Relaxed structures: Y5Ga3

One point defect at a time was put into Y5Ga3: Y vacancy (site 3 of 4); Y vacancy (site 4 of 4). The perfect cell has 32 atoms. Its lattice was held, and the atoms relaxed.

Y5Ga3 (C2/m), relaxed in r2SCAN:
{"group": "C2/m", "cell": {"a": 8.614, "b": 14.764, "c": 6.599, "beta": 91.73}, "sites": [["Ga", "4i", 0.0883, 0, 0.6837], ["Ga", "8j", 0.1994, 0.2979, 0.7919], ["Y", "4g", 0, 0.145, 0], ["Y", "4h", 0, 0.1868, 0.5], ["Y", "4i", 0.2316, 0.5, 0.7181], ["Y", "8j", 0.1281, 0.3789, 0.2293]]}

Y5Ga3 (C2/m), relaxed in PBEsol:
{"group": "C2/m", "cell": {"a": 8.524, "b": 14.588, "c": 6.469, "beta": 91.46}, "sites": [["Ga", "4i", 0.0887, 0, 0.682], ["Ga", "8j", 0.1989, 0.2971, 0.7965], ["Y", "4g", 0, 0.1421, 0], ["Y", "4h", 0, 0.1876, 0.5], ["Y", "4i", 0.2313, 0.5, 0.7253], ["Y", "8j", 0.1279, 0.3801, 0.2333]]}

A neutral Y vacancy (site 3 of 4) in Y5Ga3 (C2/m), 32-atom cell, relaxed in r2SCAN:
31
Lattice="-8.6135 0 0.0141 4.1183 -7.3819 6.5896 4.1183 7.3819 6.5896" pbc="T T T"
Ga -1.095 0 2.06
Y -0.019 -2.642 3.28
Y -0.019 2.642 3.28
Ga 0.654 0 4.703
Y -2.352 0 4.815
Ga 1.585 -4.427 5.085
Ga 1.585 4.427 5.085
Y 3.07 -1.821 5.236
Y 3.07 1.821 5.236
Ga -2.75 -2.986 5.311
Ga -2.75 2.986 5.311
Y 4.105 -5.306 6.596
Y -0.122 -2.199 6.619
Y -0.122 2.199 6.619
Y 4.105 5.306 6.596
Ga -1.955 -4.346 7.82
Ga -1.955 4.346 7.82
Y 0.811 -5.544 7.993
Y 0.811 5.544 7.993
Ga 2.381 -2.969 8.135
Ga 2.381 2.969 8.135
Y -3.444 -1.793 8.229
Y -3.444 1.793 8.229
Y 2.074 0 8.434
Ga -1.016 0 8.68
Y -0.301 -2.77 9.906
Y -0.301 2.77 9.906
Ga 0.426 0 11.003
Y 6.002 0 11.332
Y 2.877 -1.842 11.493
Y 2.877 1.842 11.493

A neutral Y vacancy (site 3 of 4) in Y5Ga3 (C2/m), 32-atom cell, relaxed in PBEsol:
31
Lattice="-8.5237 0 -0.0071 4.0914 -7.2942 6.4702 4.0914 7.2942 6.4702" pbc="T T T"
Ga -1.017 0 2.135
Y -0.078 -2.713 3.233
Y -0.078 2.713 3.233
Ga 0.587 0 4.428
Y -2.414 0 4.772
Y 3.036 -1.76 4.956
Y 3.036 1.76 4.956
Ga 1.598 -4.355 5.11
Ga 1.598 4.355 5.11
Ga -2.716 -2.979 5.219
Ga -2.716 2.979 5.219
Y 4.115 -5.29 6.52
Y -0.119 -2.107 6.465
Y -0.119 2.107 6.465
Y 4.115 5.29 6.52
Ga -1.908 -4.291 7.735
Ga -1.908 4.291 7.735
Ga 2.379 -2.969 7.822
Ga 2.379 2.969 7.822
Y 0.808 -5.536 7.907
Y 0.808 5.536 7.907
Y -3.386 -1.751 8.033
Y -3.386 1.751 8.033
Y 2.106 0 8.218
Ga -0.97 0 8.508
Y -0.216 -2.743 9.711
Y -0.216 2.743 9.711
Ga 0.472 0 10.776
Y 5.972 0 11.163
Y 2.885 -1.774 11.344
Y 2.885 1.774 11.344

A neutral Y vacancy (site 4 of 4) in Y5Ga3 (C2/m), 32-atom cell, relaxed in r2SCAN:
31
Lattice="-8.6135 0 0.0141 4.1183 -7.3819 6.5896 4.1183 7.3819 6.5896" pbc="T T T"
Y -6.395 -0.081 1.892
Ga -0.792 0.01 2.141
Y -0.081 -2.731 3.316
Y -0.305 2.716 3.308
Ga 0.636 0.014 4.555
Y -2.435 -0.005 4.76
Ga 1.581 4.443 4.798
Y 3.074 1.848 5.076
Ga 1.578 -4.379 5.237
Y -1.183 5.63 5.191
Y 3.051 -1.737 5.255
Ga -2.745 -2.993 5.371
Ga -2.724 3.024 5.376
Y -4.456 -5.254 6.573
Y -0.221 -2.137 6.609
Y -0.043 2.238 6.591
Y 3.824 5.22 6.619
Ga -2.077 4.395 7.808
Ga 2.329 -3.056 7.915
Y 0.878 -5.786 7.996
Ga -1.9 -4.446 7.982
Y -3.406 1.773 8.125
Ga 2.423 2.843 8.16
Y -3.43 -1.842 8.267
Y 2.058 -0.056 8.47
Ga -0.978 0.022 8.665
Y -0.226 2.931 9.828
Y -0.14 -2.77 9.879
Ga 0.449 0.012 11.089
Y 6.016 0.085 11.189
Y 2.855 1.838 11.508

A neutral Y vacancy (site 4 of 4) in Y5Ga3 (C2/m), 32-atom cell, relaxed in PBEsol:
31
Lattice="-8.5237 0 -0.0071 4.0914 -7.2942 6.4702 4.0914 7.2942 6.4702" pbc="T T T"
Y -6.259 -0.076 1.809
Ga -0.762 0.031 2.101
Y -0.162 -2.721 3.235
Y -0.18 2.72 3.256
Ga 0.639 -0.025 4.426
Y -2.425 -0.02 4.691
Y -1.246 -5.516 4.896
Ga 1.542 -4.374 5.026
Y 3.045 1.757 4.954
Ga 1.568 4.313 5.041
Y -1.209 5.546 4.99
Y 3.003 -1.776 5.12
Ga -2.707 2.97 5.213
Ga -2.705 -2.975 5.302
Y -4.443 -5.201 6.435
Y -0.147 2.068 6.443
Y -0.164 -2.09 6.483
Y 3.99 5.297 6.477
Ga 2.39 2.922 7.717
Ga -1.99 4.318 7.664
Ga -1.858 -4.379 7.785
Y 0.926 -5.645 7.902
Ga 2.356 -2.949 7.884
Y -3.365 1.765 8.047
Y -3.37 -1.764 8.065
Y 2.075 0.015 8.261
Ga -0.961 0.023 8.516
Y -0.144 2.898 9.606
Y -0.18 -2.747 9.7
Ga 0.46 0.039 10.84
Y 5.948 0.028 11.072
